Relaxed structures from a DFT study of interstitial H near the interface of pseudomorphic Si0.75Ge0.25 on Si(001)

They can include metastable forms and reference structures, such as a clean host or a free molecule. Learned potentials proposed many of the starting structures, and made any amorphous part.

A periodic cell (Ge30HSi210, charge -1), relaxed in r2SCAN:
241
Lattice="12.174 0 0 0 12.174 0 0 0 32.9198" pbc="T T T"
Si 7.913 0.598 0.69
Si 11.562 1.853 0.695
Si 3.036 3.031 0.713
Si 6.678 4.286 0.692
Ge 10.342 5.475 0.716
Si 1.827 6.684 0.711
Si 5.468 7.925 0.708
Ge 9.119 9.134 0.715
Ge 0.627 10.309 0.693
Si 4.267 11.564 0.717
Ge 0.013 0.025 2.09
Si 3.658 1.215 2.083
Ge 7.309 2.443 2.086
Si 10.968 3.633 2.107
Si 2.407 4.85 2.063
Si 6.105 6.108 2.058
Si 9.75 7.309 2.121
Si 1.23 8.48 2.11
Si 4.856 9.738 2.09
Si 8.473 10.978 2.09
Ge 4.248 5.497 3.442
Si 7.91 6.71 3.44
Si 1.863 0.61 3.471
Si 5.469 1.797 3.464
Si 9.162 3.03 3.479
Si 0.603 4.274 3.462
Si 11.58 7.895 3.478
Si 3.04 9.136 3.469
Si 6.671 10.353 3.463
Ge 10.307 11.567 3.499
Si 6.089 0.003 4.843
Si 3.614 7.319 4.844
Si 7.297 8.517 4.793
Si 10.974 9.71 4.832
Si 2.467 10.974 4.829
Si 9.721 1.243 4.895
Ge 1.21 2.435 4.872
Ge 4.87 3.627 4.879
Ge 8.533 4.878 4.856
Si 0.006 6.077 4.858
Si 7.889 0.64 6.226
Si 1.824 6.683 6.227
Ge 5.482 7.887 6.207
Ge 9.136 9.081 6.205
Ge 0.621 10.367 6.227
Si 4.263 11.614 6.206
Si 11.535 1.824 6.273
Si 3.031 3.049 6.287
Si 6.707 4.254 6.265
Si 10.384 5.464 6.253
Si 0.002 0.027 7.647
Si 3.658 1.225 7.623
Si 7.304 2.441 7.622
Si 10.958 3.65 7.64
Si 2.43 4.878 7.626
Si 6.084 6.057 7.626
Si 9.727 7.249 7.619
Si 1.212 8.499 7.588
Ge 4.884 9.786 7.606
Ge 8.54 10.976 7.617
Si 1.836 0.629 8.995
Si 5.479 1.854 8.983
Si 9.125 3.033 8.999
Si 0.614 4.264 9.002
Si 4.264 5.45 8.988
Si 7.911 6.65 8.975
Ge 11.558 7.915 9.005
Ge 3.008 9.144 9.005
Si 6.715 10.355 9.006
Si 10.377 11.574 9.026
Ge 6.121 0.027 10.381
Si 9.73 1.213 10.367
Si 1.253 2.453 10.363
Si 4.871 3.652 10.378
Si 8.491 4.848 10.359
Si 0.025 6.073 10.385
Ge 3.661 7.269 10.413
Ge 7.327 8.504 10.377
Si 10.956 9.761 10.413
Si 2.382 10.986 10.38
Ge 11.586 1.794 11.744
Ge 10.323 5.515 11.743
Si 7.956 0.624 11.793
Si 3.051 3.061 11.754
Si 6.69 4.26 11.753
Si 1.806 6.672 11.792
Si 5.51 7.873 11.788
Si 9.145 9.161 11.787
Si 0.61 10.342 11.773
Ge 4.227 11.577 11.768
Si 3.619 1.251 13.14
Si 7.322 2.455 13.124
Si 1.231 8.517 13.124
Ge 10.957 3.657 13.174
Si 2.447 4.865 13.151
Si 6.1 6.065 13.16
Si 9.716 7.345 13.157
Ge 4.899 9.707 13.178
Si 8.547 10.973 13.166
Si -0.001 12.134 13.163
Si 1.828 0.581 14.489
Ge 5.482 1.826 14.526
Si 9.092 3.072 14.534
Si 0.646 4.253 14.523
Si 4.264 5.481 14.527
Si 7.912 6.709 14.529
Ge 11.553 7.986 14.542
Si 3.027 9.099 14.522
Si 10.372 11.525 14.547
Si 6.743 10.361 14.553
Si 2.468 10.952 15.833
Ge 9.722 1.218 15.896
Ge 1.23 2.41 15.918
Si 4.872 3.679 15.916
Si 8.513 4.89 15.905
Ge 0.013 6.075 15.914
Si 3.654 7.298 15.906
Si 7.331 8.53 15.911
Si 6.088 12.151 15.93
Si 11.069 9.817 16.014
Si 7.888 0.598 17.294
Si 11.538 1.848 17.307
Si 3.081 3.043 17.298
Si 6.696 4.272 17.275
Si 10.323 5.48 17.292
Si 1.856 6.676 17.3
Si 5.489 7.918 17.26
Si 9.167 9.152 17.255
Si 4.24 11.545 17.26
Si 0.86 10.444 17.462
H 2.176 10.884 18.429
Si 3.651 1.197 18.632
Si 7.294 2.437 18.639
Si 6.079 6.093 18.636
Si 9.724 7.32 18.634
Si 4.851 9.727 18.628
Si 8.503 10.943 18.641
Si 12.122 0.05 18.679
Si 10.942 3.669 18.656
Si 2.444 4.854 18.656
Si 1.213 8.464 18.667
Si 1.816 0.605 19.992
Si 5.468 1.822 19.998
Si 9.118 3.041 20.009
Si 0.606 4.261 20.012
Si 4.263 5.48 20.013
Si 7.904 6.701 19.998
Si 11.549 7.892 20.004
Si 3.03 9.126 19.995
Si 6.677 10.335 19.993
Si 10.311 11.569 20.012
Si 9.721 1.217 21.377
Si 1.221 2.431 21.366
Si 4.865 3.648 21.366
Si 8.513 4.872 21.363
Si 12.167 6.082 21.375
Si 3.654 7.311 21.369
Si 7.294 8.521 21.366
Si 10.952 9.736 21.357
Si 2.425 10.955 21.352
Si 6.078 12.167 21.358
Si 7.897 0.605 22.731
Si 11.561 1.827 22.722
Si 3.035 3.051 22.729
Si 6.69 4.259 22.727
Si 10.341 5.471 22.73
Si 1.826 6.696 22.726
Si 5.476 7.907 22.733
Si 9.127 9.128 22.721
Si 0.605 10.348 22.721
Si 4.247 11.564 22.718
Si 12.165 -0.001 24.082
Si 3.645 1.218 24.081
Si 7.294 2.432 24.09
Si 10.947 3.645 24.09
Si 2.43 4.873 24.091
Si 6.085 6.084 24.092
Si 9.734 7.301 24.085
Si 1.211 8.522 24.083
Si 4.864 9.74 24.082
Si 8.516 10.953 24.086
Si 1.819 0.61 25.443
Si 5.467 1.825 25.448
Si 0.602 4.26 25.448
Si 4.256 5.479 25.45
Si 11.56 7.911 25.446
Si 3.038 9.132 25.443
Si 6.689 10.345 25.446
Si 10.342 11.565 25.447
Si 9.122 3.037 25.451
Si 7.912 6.69 25.45
Si 9.733 1.214 26.814
Si 1.212 2.435 26.809
Si 4.862 3.651 26.809
Si 8.516 4.863 26.812
Si 12.167 6.086 26.81
Si 3.647 7.307 26.805
Si 7.301 8.519 26.807
Si 10.952 9.738 26.807
Si 2.43 10.959 26.804
Si 6.08 12.172 26.807
Si 7.904 0.606 28.17
Si 11.562 1.827 28.172
Si 3.039 3.044 28.17
Si 6.687 4.256 28.171
Si 10.342 5.472 28.171
Si 1.823 6.697 28.167
Si 5.475 7.91 28.164
Si 9.126 9.131 28.169
Si 0.606 10.348 28.166
Si 4.254 11.565 28.169
Si 0.001 -0.001 29.528
Si 3.648 1.219 29.534
Si 7.295 2.43 29.534
Si 10.953 3.651 29.539
Si 2.432 4.873 29.529
Si 6.075 6.083 29.528
Si 9.73 7.3 29.526
Si 1.217 8.524 29.529
Si 4.869 9.735 29.523
Si 8.517 10.957 29.533
Si 1.825 0.608 30.895
Si 5.471 1.825 30.903
Si 9.121 3.038 30.894
Si 0.613 4.264 30.893
Si 4.253 5.479 30.899
Si 7.899 6.695 30.885
Si 11.56 7.907 30.879
Si 3.05 9.125 30.889
Si 6.688 10.348 30.89
Si 10.348 11.572 30.887
Si 8.493 4.866 32.24
Si 0.016 6.097 32.247
Si 7.273 8.514 32.244
Si 10.951 9.735 32.223
Si 2.47 10.959 32.242
Si 9.74 1.217 32.261
Si 1.218 2.436 32.256
Si 4.855 3.653 32.265
Si 3.647 7.304 32.268
Si 6.084 12.17 32.261

A periodic cell (Ge30HSi210, charge -1), relaxed in r2SCAN:
241
Lattice="12.174 0 0 0 12.174 0 0 0 32.9198" pbc="T T T"
Si 7.914 0.603 0.693
Si 11.562 1.858 0.698
Si 3.037 3.037 0.716
Si 6.679 4.291 0.695
Ge 10.342 5.48 0.719
Si 1.828 6.689 0.714
Si 5.468 7.93 0.711
Ge 9.12 9.14 0.719
Ge 0.628 10.314 0.696
Si 4.268 11.569 0.72
Ge 0.011 0.03 2.093
Si 3.657 1.219 2.086
Ge 7.308 2.447 2.088
Si 10.966 3.638 2.111
Si 2.405 4.855 2.067
Si 6.103 6.112 2.061
Si 9.748 7.313 2.124
Si 1.228 8.485 2.113
Si 4.855 9.743 2.093
Si 8.471 10.983 2.093
Ge 4.246 5.501 3.445
Si 7.908 6.714 3.443
Si 1.861 0.614 3.473
Si 5.467 1.802 3.467
Si 9.16 3.034 3.482
Si 0.6 4.279 3.466
Si 11.578 7.899 3.481
Si 3.038 9.14 3.472
Si 6.669 10.357 3.467
Ge 10.305 11.572 3.502
Si 6.085 0.007 4.845
Si 3.609 7.323 4.848
Si 7.293 8.521 4.797
Si 10.97 9.713 4.835
Si 2.462 10.977 4.831
Si 9.717 1.247 4.899
Ge 1.207 2.438 4.874
Ge 4.866 3.63 4.882
Ge 8.529 4.882 4.859
Si 0.002 6.082 4.862
Si 7.884 0.643 6.229
Si 1.819 6.687 6.232
Ge 5.477 7.889 6.211
Ge 9.132 9.084 6.209
Ge 0.616 10.37 6.23
Si 4.258 11.618 6.207
Si 11.532 1.828 6.275
Si 3.026 3.053 6.289
Si 6.703 4.257 6.268
Si 10.379 5.469 6.257
Si 12.169 0.03 7.649
Si 3.651 1.228 7.624
Si 7.299 2.443 7.625
Si 10.955 3.654 7.642
Si 2.425 4.881 7.63
Si 6.077 6.058 7.63
Si 9.719 7.253 7.625
Si 1.205 8.502 7.592
Ge 4.877 9.789 7.608
Ge 8.533 10.978 7.619
Si 1.829 0.631 8.996
Si 5.471 1.858 8.984
Si 9.123 3.034 8.999
Si 0.609 4.269 9.007
Si 4.258 5.452 8.993
Si 7.901 6.654 8.981
Ge 11.551 7.918 9.01
Ge 3.002 9.147 9.009
Si 6.706 10.358 9.008
Si 10.37 11.576 9.027
Ge 6.107 0.03 10.381
Si 9.724 1.214 10.37
Si 1.247 2.455 10.364
Si 4.864 3.651 10.383
Si 8.486 4.847 10.358
Si 0.021 6.078 10.392
Ge 3.654 7.272 10.417
Ge 7.309 8.507 10.384
Si 10.947 9.765 10.418
Si 2.373 10.989 10.383
Ge 11.582 1.795 11.745
Ge 10.316 5.512 11.743
Si 7.94 0.632 11.788
Si 3.041 3.061 11.758
Si 6.687 4.259 11.753
Si 1.803 6.676 11.8
Si 5.494 7.878 11.803
Si 9.131 9.162 11.787
Si 0.6 10.345 11.776
Ge 4.216 11.581 11.773
Si 3.605 1.251 13.148
Si 7.315 2.457 13.132
Si 1.235 8.528 13.13
Ge 10.95 3.655 13.174
Si 2.447 4.866 13.153
Si 6.095 6.06 13.156
Si 9.697 7.341 13.152
Ge 4.865 9.711 13.194
Si 8.513 10.976 13.154
Si 0.007 12.141 13.167
Si 1.833 0.572 14.519
Ge 5.47 1.829 14.531
Si 9.087 3.078 14.542
Si 0.64 4.254 14.517
Si 4.267 5.483 14.525
Si 7.899 6.707 14.532
Ge 11.552 7.951 14.524
Si 10.339 11.564 14.51
Si 3.006 9.103 14.566
Si 6.721 10.357 14.56
Ge 9.714 1.226 15.913
Ge 1.227 2.418 15.915
Si 4.866 3.683 15.92
Si 8.504 4.894 15.914
Ge -0.001 6.054 15.926
Si 3.645 7.288 15.914
Si 7.3 8.52 15.918
Si 10.913 9.786 15.921
Si 2.418 10.939 15.915
Si 6.074 12.154 15.933
Si 7.877 0.596 17.306
Si 11.551 1.849 17.315
Si 3.075 3.043 17.302
Si 6.689 4.276 17.281
Si 10.309 5.485 17.302
Si 1.857 6.638 17.283
Si 5.466 7.916 17.273
Si 9.118 9.129 17.287
Si 0.557 10.415 17.251
Si 4.242 11.546 17.28
H 2.775 9.066 17.477
Si 1.473 8.622 18.453
Si 3.666 1.207 18.642
Si 7.296 2.444 18.645
Si 6.093 6.102 18.644
Si 4.859 9.733 18.649
Si 12.155 0.023 18.658
Si 10.944 3.672 18.66
Si 2.438 4.846 18.666
Si 9.776 7.331 18.666
Si 8.523 10.955 18.658
Si 11.687 7.96 19.916
Si 1.83 0.612 20.005
Si 5.479 1.829 20.014
Si 9.122 3.046 20.014
Si 0.602 4.272 20.021
Si 4.265 5.49 20.012
Si 7.928 6.712 19.997
Si 6.695 10.347 20.002
Si 10.347 11.563 20.019
Si 3.081 9.149 20.069
Si 12.171 6.132 21.338
Si 10.974 9.712 21.338
Si 6.094 0 21.369
Si 9.735 1.218 21.373
Si 1.214 2.438 21.368
Si 4.872 3.661 21.37
Si 8.523 4.883 21.366
Si 3.658 7.306 21.396
Si 7.312 8.528 21.369
Si 2.437 10.972 21.393
Si 7.912 0.611 22.735
Si 11.564 1.829 22.73
Si 3.041 3.053 22.728
Si 6.7 4.268 22.73
Si 10.363 5.491 22.712
Si 1.817 6.697 22.728
Si 5.492 7.914 22.737
Si 9.147 9.137 22.718
Si 0.597 10.354 22.726
Si 4.267 11.583 22.737
Si 12.169 0.003 24.091
Si 3.656 1.232 24.094
Si 7.307 2.441 24.092
Si 10.957 3.664 24.083
Si 2.43 4.877 24.09
Si 6.096 6.091 24.098
Si 9.745 7.309 24.082
Si 1.217 8.53 24.086
Si 4.874 9.746 24.088
Si 8.526 10.956 24.089
Si 1.825 0.617 25.448
Si 9.134 3.049 25.45
Si 4.26 5.484 25.448
Si 11.566 7.918 25.448
Si 3.044 9.139 25.445
Si 5.481 1.837 25.455
Si 0.607 4.266 25.451
Si 7.924 6.699 25.451
Si 6.698 10.353 25.45
Si 10.345 11.572 25.456
Si 6.086 0.005 26.811
Si 9.738 1.224 26.816
Si 1.216 2.441 26.813
Si 4.87 3.661 26.813
Si 8.524 4.872 26.814
Si -0.001 6.093 26.812
Si 3.652 7.312 26.806
Si 7.309 8.526 26.809
Si 10.957 9.743 26.812
Si 2.436 10.965 26.808
Si 7.909 0.614 28.174
Si 11.566 1.834 28.176
Si 3.045 3.051 28.172
Si 6.695 4.266 28.174
Si 10.348 5.479 28.175
Si 1.828 6.704 28.169
Si 5.48 7.915 28.165
Si 9.131 9.137 28.174
Si 0.611 10.354 28.169
Si 4.259 11.573 28.172
Si 0.004 0.005 29.532
Si 3.651 1.226 29.537
Si 7.298 2.437 29.537
Si 10.957 3.658 29.543
Si 2.436 4.879 29.531
Si 6.08 6.091 29.532
Si 9.734 7.306 29.53
Si 1.221 8.53 29.532
Si 4.872 9.74 29.524
Si 8.521 10.964 29.536
Si 1.827 0.614 30.898
Si 5.473 1.832 30.906
Si 9.124 3.044 30.897
Si 0.616 4.27 30.896
Si 4.256 5.485 30.902
Si 7.903 6.702 30.889
Si 11.564 7.913 30.882
Si 3.054 9.13 30.892
Si 6.691 10.354 30.892
Si 10.351 11.577 30.89
Si 8.494 4.871 32.243
Si 7.274 8.52 32.248
Si 10.952 9.74 32.226
Si 2.472 10.965 32.245
Si 6.085 0.001 32.263
Si 9.741 1.223 32.264
Si 1.219 2.442 32.26
Si 4.855 3.658 32.268
Si 0.018 6.102 32.251
Si 3.649 7.309 32.27

A periodic cell (Ge30HSi210, net moment 1 μB), relaxed in r2SCAN:
241
Lattice="12.174 0 0 0 12.174 0 0 0 32.9198" pbc="T T T"
Si 7.915 0.599 0.691
Si 11.564 1.853 0.696
Si 3.038 3.032 0.714
Si 6.68 4.286 0.693
Ge 10.344 5.475 0.718
Si 1.829 6.684 0.712
Si 5.47 7.925 0.71
Ge 9.121 9.134 0.717
Ge 0.629 10.309 0.694
Si 4.269 11.565 0.718
Ge 0.015 0.026 2.091
Si 3.661 1.216 2.084
Ge 7.311 2.444 2.086
Si 10.97 3.633 2.108
Si 2.409 4.851 2.064
Si 6.107 6.108 2.058
Si 9.752 7.309 2.122
Si 1.232 8.481 2.111
Si 4.859 9.739 2.09
Si 8.475 10.979 2.09
Ge 4.251 5.497 3.441
Si 7.913 6.71 3.44
Si 1.865 0.61 3.47
Si 5.471 1.798 3.464
Si 9.164 3.03 3.479
Si 0.605 4.275 3.462
Si 11.582 7.895 3.478
Si 3.042 9.136 3.469
Si 6.673 10.354 3.464
Ge 10.309 11.568 3.499
Si 6.091 0.004 4.842
Si 3.616 7.32 4.843
Si 7.299 8.518 4.793
Si 10.977 9.711 4.831
Si 2.469 10.974 4.828
Si 9.723 1.244 4.894
Ge 1.213 2.435 4.871
Ge 4.872 3.627 4.878
Ge 8.535 4.879 4.855
Si 0.008 6.078 4.857
Si 7.891 0.642 6.225
Si 1.826 6.684 6.226
Ge 5.484 7.886 6.206
Ge 9.138 9.081 6.203
Ge 0.623 10.368 6.225
Si 4.265 11.615 6.204
Si 11.538 1.826 6.271
Si 3.034 3.05 6.285
Si 6.71 4.254 6.263
Si 10.386 5.465 6.251
Si 0.004 0.028 7.643
Si 3.661 1.226 7.622
Si 7.308 2.442 7.622
Si 10.961 3.651 7.638
Si 2.433 4.879 7.624
Si 6.086 6.056 7.625
Si 9.728 7.25 7.617
Si 1.214 8.5 7.584
Ge 4.887 9.786 7.602
Ge 8.543 10.976 7.614
Si 1.838 0.63 8.99
Si 5.482 1.855 8.982
Si 9.129 3.034 8.998
Si 0.617 4.266 8.999
Si 4.267 5.449 8.986
Si 7.912 6.651 8.973
Ge 11.56 7.916 9.001
Ge 3.011 9.144 9
Si 6.717 10.356 9.002
Si 10.379 11.576 9.022
Ge 6.126 0.027 10.378
Si 9.734 1.214 10.364
Si 1.257 2.454 10.358
Si 4.873 3.65 10.378
Si 8.494 4.849 10.357
Si 0.029 6.075 10.381
Ge 3.665 7.27 10.407
Ge 7.325 8.504 10.374
Si 10.959 9.762 10.408
Si 2.385 10.987 10.373
Ge 11.59 1.8 11.738
Ge 10.328 5.515 11.739
Si 7.96 0.628 11.79
Si 3.052 3.06 11.753
Si 6.693 4.26 11.751
Si 1.813 6.67 11.786
Si 5.51 7.873 11.788
Si 9.147 9.162 11.78
Si 0.613 10.344 11.766
Ge 4.229 11.58 11.76
Si 3.622 1.248 13.138
Si 7.324 2.457 13.123
Si 2.451 4.864 13.147
Si 9.708 7.345 13.149
Si 1.243 8.52 13.114
Ge 10.959 3.659 13.172
Si 6.101 6.064 13.157
Ge 4.897 9.712 13.173
Si 8.542 10.97 13.158
Si 0.011 12.139 13.153
Si 1.829 0.587 14.494
Ge 5.483 1.832 14.522
Si 9.094 3.077 14.532
Si 0.649 4.253 14.517
Si 4.268 5.478 14.525
Si 7.913 6.706 14.529
Ge 11.57 7.956 14.523
Si 3.032 9.092 14.525
Si 10.369 11.559 14.527
Si 6.741 10.362 14.55
Si 2.466 10.948 15.837
Ge 9.718 1.229 15.904
Ge 1.232 2.416 15.916
Si 4.873 3.679 15.918
Si 8.514 4.889 15.908
Ge 0.019 6.065 15.922
Si 3.664 7.294 15.904
Si 7.326 8.529 15.903
Si 10.973 9.784 15.94
Si 6.098 12.158 15.92
Si 4.256 11.552 17.247
Si 7.886 0.6 17.3
Si 11.545 1.848 17.304
Si 3.079 3.046 17.297
Si 6.696 4.274 17.276
Si 10.325 5.472 17.293
Si 1.866 6.677 17.298
Si 5.491 7.918 17.264
Si 9.145 9.14 17.284
Si 0.734 10.397 17.369
H 1.992 10.862 18.294
Si 3.647 1.198 18.633
Si 7.29 2.44 18.643
Si 6.082 6.093 18.64
Si 9.73 7.306 18.645
Si 4.849 9.73 18.628
Si 12.123 0.044 18.679
Si 10.941 3.663 18.664
Si 2.445 4.855 18.662
Si 1.214 8.467 18.665
Si 8.499 10.949 18.652
Si 1.808 0.622 20.007
Si 5.466 1.818 20.003
Si 9.114 3.041 20.013
Si 0.605 4.263 20.014
Si 4.266 5.478 20.015
Si 7.904 6.699 20.006
Si 11.55 7.898 20.013
Si 3.034 9.113 20.009
Si 6.671 10.338 20.003
Si 10.313 11.562 20.022
Si 9.724 1.22 21.38
Si 1.216 2.442 21.379
Si 4.867 3.647 21.369
Si 8.513 4.872 21.37
Si 12.171 6.083 21.379
Si 3.656 7.301 21.379
Si 7.294 8.521 21.37
Si 10.951 9.736 21.369
Si 2.423 10.955 21.355
Si 6.08 12.17 21.366
Si 7.901 0.604 22.735
Si 11.559 1.827 22.731
Si 3.04 3.05 22.735
Si 6.691 4.257 22.732
Si 10.341 5.473 22.733
Si 1.825 6.696 22.734
Si 5.477 7.908 22.739
Si 9.124 9.128 22.729
Si 0.605 10.348 22.727
Si 4.249 11.564 22.721
Si 12.167 -0.001 24.09
Si 3.645 1.216 24.087
Si 7.297 2.432 24.094
Si 10.949 3.649 24.095
Si 2.431 4.872 24.097
Si 6.085 6.082 24.096
Si 9.734 7.302 24.091
Si 1.212 8.523 24.09
Si 4.863 9.741 24.088
Si 8.517 10.953 24.093
Si 1.82 0.61 25.45
Si 3.039 9.133 25.449
Si 5.47 1.823 25.451
Si 9.124 3.039 25.455
Si 0.603 4.261 25.453
Si 4.257 5.478 25.455
Si 7.911 6.69 25.454
Si 11.56 7.912 25.451
Si 6.689 10.346 25.451
Si 10.343 11.565 25.453
Si 9.736 1.216 26.817
Si 1.214 2.436 26.814
Si 4.865 3.649 26.812
Si 8.517 4.864 26.816
Si 12.169 6.087 26.814
Si 3.649 7.307 26.81
Si 7.302 8.519 26.811
Si 10.953 9.738 26.813
Si 2.432 10.959 26.81
Si 6.081 12.172 26.812
Si 7.906 0.607 28.174
Si 11.564 1.828 28.177
Si 3.042 3.044 28.174
Si 6.689 4.256 28.175
Si 10.343 5.473 28.174
Si 1.824 6.698 28.171
Si 5.476 7.91 28.168
Si 9.127 9.131 28.173
Si 0.608 10.348 28.171
Si 4.256 11.566 28.174
Si 0.003 0 29.532
Si 3.65 1.22 29.537
Si 7.297 2.43 29.538
Si 10.955 3.652 29.542
Si 2.434 4.873 29.532
Si 6.077 6.083 29.531
Si 9.731 7.3 29.529
Si 1.219 8.524 29.532
Si 4.87 9.735 29.527
Si 8.519 10.958 29.536
Si 1.826 0.609 30.898
Si 5.473 1.826 30.905
Si 9.123 3.039 30.896
Si 0.614 4.264 30.895
Si 4.254 5.479 30.901
Si 7.901 6.695 30.887
Si 11.562 7.908 30.881
Si 3.052 9.125 30.892
Si 6.69 10.349 30.892
Si 10.35 11.572 30.889
Si 8.495 4.866 32.242
Si 0.018 6.097 32.249
Si 7.275 8.515 32.246
Si 10.953 9.735 32.225
Si 2.472 10.96 32.244
Si 9.742 1.218 32.263
Si 1.22 2.437 32.258
Si 4.857 3.653 32.267
Si 3.649 7.304 32.27
Si 6.086 12.171 32.263
